Relaxed structures: K2Te5

One point defect at a time was put into K2Te5: K vacancy; Te vacancy (4-fold site); Cu interstitial. The perfect cell has 28 atoms. Its lattice was held, and the atoms relaxed.

K2Te5 (C2/m), relaxed in LDA (CP2K):
{"group": "C2/m", "cell": {"a": 10.811, "b": 8.751, "c": 5.796, "beta": 117.26}, "sites": [["K", "4i", 0.1949, 0.5, 0.3622], ["Te", "2a", 0, 0, 0], ["Te", "8j", 0.0943, 0.2559, 0.7657]]}

A neutral K vacancy in K2Te5 (C2/m), 28-atom cell, relaxed in r2SCAN (our DFT code):
27
Lattice="2.5387 9.0688 -5.2342 -2.5387 9.0688 5.2342 11.2309 0 -0.043" pbc="T T T"
Te 12.118 6.886 -3.97
Te 12.118 11.251 -3.97
K 9.314 9.069 -3.342
K 10.072 4.505 -1.893
K 10.072 13.633 -1.893
Te 7.261 2.31 -1.291
Te 7.323 6.702 -1.307
Te 1.665 6.897 -1.284
Te 1.665 11.241 -1.284
Te 7.323 11.436 -1.307
Te 7.261 15.828 -1.291
Te 5.585 4.469 0.031
Te 0.045 9.069 -0.048
Te 5.585 13.668 0.031
Te 9.566 6.825 1.229
Te 9.566 11.313 1.229
Te 3.973 2.306 1.303
Te 3.947 6.73 1.294
Te 3.947 11.407 1.294
Te 3.973 15.832 1.303
K 6.706 9.069 1.525
K 1.194 4.475 1.905
K 1.194 13.662 1.905
K 1.892 9.069 3.328
Te -0.89 6.867 3.925
Te -0.89 11.27 3.925
Te 8.685 9.069 5.173

A neutral K vacancy in K2Te5 (C2/m), 28-atom cell, relaxed in PBEsol (our DFT code):
27
Lattice="2.5704 8.898 -5.2036 -2.5704 8.898 5.2036 10.9752 0 -0.2348" pbc="T T T"
Te 13.535 8.898 -5.432
K 9.233 8.898 -3.46
K 9.781 4.442 -2.06
K 9.781 13.354 -2.06
Te 7.073 2.223 -1.369
Te 7.081 6.688 -1.356
Te 7.081 11.108 -1.356
Te 7.073 15.573 -1.369
Te 1.6 2.22 -1.251
Te 1.6 15.576 -1.251
Te 1.611 6.689 -1.222
Te 1.611 11.107 -1.222
Te 5.472 4.431 -0.101
Te 5.472 13.365 -0.101
Te 0.021 8.898 -0.02
Te 9.365 2.191 1.034
Te 9.368 6.631 0.984
Te 9.368 11.165 0.984
Te 9.365 15.605 1.034
Te 3.9 2.208 1.13
Te 3.889 6.703 1.107
Te 3.889 11.093 1.107
Te 3.9 15.588 1.13
K 6.664 8.898 1.609
K 1.208 4.388 1.859
K 1.208 13.408 1.859
K 1.716 8.898 3.238

A neutral K vacancy in K2Te5 (C2/m), 28-atom cell, relaxed in LDA (CP2K):
27
Lattice="2.5375 8.7515 -5.2108 -2.5375 8.7515 5.2108 10.8086 0 -0.2451" pbc="T T T"
K 9.151 8.751 -3.482
K 9.582 4.387 -2.087
K 9.582 13.116 -2.087
Te 6.977 2.145 -1.367
Te 6.957 6.663 -1.355
Te 6.957 10.84 -1.355
Te 6.977 15.358 -1.367
Te 1.581 2.257 -1.273
Te 1.581 15.246 -1.273
Te 1.591 6.504 -1.219
Te 1.591 10.999 -1.219
Te 5.374 4.364 -0.097
Te 5.374 13.139 -0.097
Te 0.025 8.751 -0.033
Te 9.232 2.212 1.019
Te 9.201 6.472 0.951
Te 9.201 11.031 0.951
Te 9.232 15.291 1.019
Te 3.826 2.104 1.126
Te 3.828 6.679 1.103
Te 3.828 10.824 1.103
Te 3.826 15.399 1.126
K 6.623 8.751 1.702
K 1.234 4.323 1.871
K 1.234 13.18 1.871
K 1.64 8.751 3.225
Te -2.524 8.751 5.206

A neutral Te vacancy (4-fold site) in K2Te5 (C2/m), 28-atom cell, relaxed in r2SCAN (our DFT code):
{"group": "C2/m", "cell": {"a": 11.635, "b": 18.138, "c": 11.231, "beta": 116.09}, "sites": [["K", "4i", 0.1668, 0, 0.694], ["K", "4i", 0.202, 0.5, 0.7119], ["K", "8j", 0.1922, 0.255, 0.1957], ["Te", "2b", 0, 0.5, 0], ["Te", "4h", 0, 0.2547, 0.5], ["Te", "8j", 0.1152, 0.3728, 0.913], ["Te", "8j", 0.1168, 0.1315, 0.3976], ["Te", "8j", 0.1254, 0.1233, 0.9344], ["Te", "8j", 0.1281, 0.3758, 0.4131]]}

A neutral Te vacancy (4-fold site) in K2Te5 (C2/m), 28-atom cell, relaxed in PBEsol (our DFT code):
{"group": "C2/m", "cell": {"a": 11.608, "b": 17.796, "c": 10.978, "beta": 117.51}, "sites": [["K", "4i", 0.1697, 0, 0.6954], ["K", "4i", 0.2046, 0.5, 0.7172], ["K", "8j", 0.1929, 0.2544, 0.1981], ["Te", "2b", 0, 0.5, 0], ["Te", "4h", 0, 0.2543, 0.5], ["Te", "8j", 0.1109, 0.1302, 0.3926], ["Te", "8j", 0.1125, 0.3703, 0.9127], ["Te", "8j", 0.1198, 0.1203, 0.9361], ["Te", "8j", 0.1238, 0.3773, 0.4107]]}

A neutral Te vacancy (4-fold site) in K2Te5 (C2/m), 28-atom cell, relaxed in LDA (CP2K):
{"group": "C2/m", "cell": {"a": 11.592, "b": 17.503, "c": 10.811, "beta": 117.26}, "sites": [["K", "4i", 0.17, 0, 0.6977], ["K", "4i", 0.192, 0.5, 0.7131], ["K", "8j", 0.1965, 0.2535, 0.2047], ["Te", "2b", 0, 0.5, 0], ["Te", "4h", 0, 0.2529, 0.5], ["Te", "8j", 0.1113, 0.1263, 0.39], ["Te", "8j", 0.1131, 0.3656, 0.9157], ["Te", "8j", 0.1187, 0.1198, 0.9403], ["Te", "8j", 0.1228, 0.3793, 0.408]]}

A neutral Cu interstitial in K2Te5 (C2/m), 28-atom cell, relaxed in r2SCAN (our DFT code):
29
Lattice="2.5387 9.0688 -5.2342 -2.5387 9.0688 5.2342 11.2309 0 -0.043" pbc="T T T"
K 9.03 9.069 -3.543
Cu 12.39 9.069 -2.683
K 9.957 4.557 -1.956
K 9.957 13.581 -1.956
K 4.522 9.069 -1.786
Te 7.239 2.299 -1.273
Te 7.177 6.718 -1.337
Te 7.177 11.42 -1.337
Te 7.239 15.839 -1.273
Te 1.753 6.918 -1.223
Te 1.753 11.22 -1.223
Te 5.507 4.534 -0.046
Te 11.146 9.069 0.033
Te 5.507 13.604 -0.046
Te 9.261 2.151 1.132
Te 9.261 15.986 1.132
Te 3.836 2.352 1.244
Te 3.774 6.771 1.181
Te 9.473 6.867 1.212
Te 9.473 11.271 1.212
Te 3.774 11.366 1.181
Te 3.836 15.786 1.244
K 6.595 9.069 1.804
K 1.056 4.513 1.862
K 1.056 13.625 1.862
K 1.879 9.069 3.336
Te -1.001 6.868 3.926
Te -1.001 11.27 3.926
Te 8.558 9.069 5.064

A neutral Cu interstitial in K2Te5 (C2/m), 28-atom cell, relaxed in PBEsol (our DFT code):
29
Lattice="2.5704 8.898 -5.2036 -2.5704 8.898 5.2036 10.9752 0 -0.2348" pbc="T T T"
K 8.905 8.898 -3.593
Cu 12.156 8.898 -2.863
K 9.736 4.466 -2.11
K 9.736 13.33 -2.11
K 4.429 8.898 -1.888
Te 7.075 2.23 -1.358
Te 7.035 6.619 -1.395
Te 7.035 11.177 -1.395
Te 7.075 15.566 -1.358
Te 1.521 2.199 -1.268
Te 1.521 15.597 -1.268
Te 1.711 6.754 -1.217
Te 1.711 11.042 -1.217
Te 10.891 8.898 -0.189
Te 5.382 4.449 -0.141
Te 5.382 13.347 -0.141
Te 9.049 2.146 0.935
Te 9.049 15.65 0.935
Te 9.243 6.698 0.991
Te 9.243 11.097 0.991
Te 3.729 2.278 1.115
Te 3.687 6.667 1.075
Te 3.687 11.129 1.075
Te 3.729 15.518 1.115
K 6.464 8.898 1.675
K 1.027 4.431 1.829
K 1.027 13.365 1.829
K 1.729 8.898 3.248
Te 8.277 8.898 4.878

A neutral Cu interstitial in K2Te5 (C2/m), 28-atom cell, relaxed in LDA (CP2K):
29
Lattice="2.5375 8.7515 -5.2108 -2.5375 8.7515 5.2108 10.8086 0 -0.2451" pbc="T T T"
K 8.796 8.751 -3.616
Cu 11.975 8.751 -2.878
K 9.548 4.387 -2.126
K 9.548 13.116 -2.126
K 4.343 8.751 -1.882
Te 6.973 2.131 -1.366
Te 6.941 6.567 -1.398
Te 6.941 10.936 -1.398
Te 6.973 15.372 -1.366
Te 1.495 2.231 -1.263
Te 1.495 15.272 -1.263
Te 1.701 6.594 -1.231
Te 1.701 10.909 -1.231
Te 10.722 8.751 -0.2
Te 5.3 4.376 -0.146
Te 5.3 13.127 -0.146
Te 8.896 2.159 0.938
Te 8.896 15.344 0.938
Te 9.106 6.521 0.975
Te 9.106 10.982 0.975
Te 3.66 2.183 1.107
Te 3.627 6.62 1.071
Te 3.627 10.883 1.071
Te 3.66 15.32 1.107
K 6.415 8.751 1.669
K 1.053 4.363 1.837
K 1.053 13.14 1.837
K 1.647 8.751 3.252
Te 8.148 8.751 4.876
